Relaxed structures from a DFT study of the gas-phase oxidative addition Ru(Me-amd)2(CO) + H2O → RuH(Me-amd)2(OH)(CO); Me-amd: N,N'-dimethylacetamidinate

They can include metastable forms and fragments. Learned potentials proposed many of the starting structures.

A free molecule (9 C, 20 H, 4 N, 2 O and 1 Ru atoms, singlet), relaxed in ωB97X-D3(BJ):
36
pbc="F F F"
Ru 0.217 0.647 0.03
C 2.797 -1.314 -0.234
H 2.251 -2.057 -0.843
H 3.374 -0.677 -0.924
H 3.517 -1.855 0.402
N 1.892 -0.506 0.536
C 1.492 -0.715 1.779
C 2.078 -1.722 2.729
H 1.584 -2.699 2.602
H 1.946 -1.405 3.772
H 3.152 -1.857 2.541
N 0.47 0.083 2.028
C -0.418 0.036 3.157
H 0.04 -0.455 4.031
H -0.704 1.058 3.454
H -1.346 -0.51 2.906
C -2.887 1.339 0.137
H -3.093 0.312 0.488
H -2.841 2.002 1.015
H -3.732 1.672 -0.489
N -1.634 1.396 -0.571
C -1.46 0.97 -1.811
C -2.551 0.651 -2.787
H -2.845 -0.402 -2.647
H -3.433 1.284 -2.621
H -2.21 0.783 -3.823
N -0.165 0.777 -2.017
C 0.374 -0.044 -3.071
H 1.451 0.159 -3.176
H -0.1 0.17 -4.044
H 0.243 -1.118 -2.845
C 1.436 2.014 -0.264
O 2.22 2.819 -0.487
H 0.06 1.99 0.814
O -0.748 -1.084 -0.195
H -0.426 -1.742 0.429

The reactants' complex (9 C, 20 H, 4 N, 2 O and 1 Ru atoms, singlet), relaxed in ωB97X-D3(BJ):
36
pbc="F F F"
Ru 0.054 0.059 -0.09
C 1.716 2.615 1.184
H 2.548 2.798 1.884
H 1.97 3.089 0.221
H 0.823 3.129 1.578
N 1.439 1.218 0.991
C 2.096 0.19 1.463
C 3.38 0.216 2.248
H 4.206 -0.145 1.615
H 3.309 -0.455 3.116
H 3.63 1.224 2.599
N 1.468 -0.947 1.109
C 2.159 -2.213 1.036
H 2.883 -2.252 0.199
H 1.425 -3.016 0.867
H 2.704 -2.455 1.966
C -2.025 2.378 -1.194
H -1.292 2.891 -1.84
H -2.075 2.939 -0.245
H -3.012 2.445 -1.679
N -1.607 1.026 -0.95
C -2.215 -0.083 -1.286
C -3.463 -0.218 -2.116
H -4.163 -0.921 -1.641
H -3.204 -0.624 -3.107
H -3.972 0.743 -2.261
N -1.531 -1.137 -0.803
C -1.641 -2.455 -1.383
H -1.181 -2.515 -2.389
H -2.69 -2.795 -1.47
H -1.114 -3.177 -0.742
C 1.015 0.1 -1.602
O 1.638 0.113 -2.581
O -1.133 -0.196 1.793
H -0.421 -0.743 2.173
H -1.723 -0.827 1.339
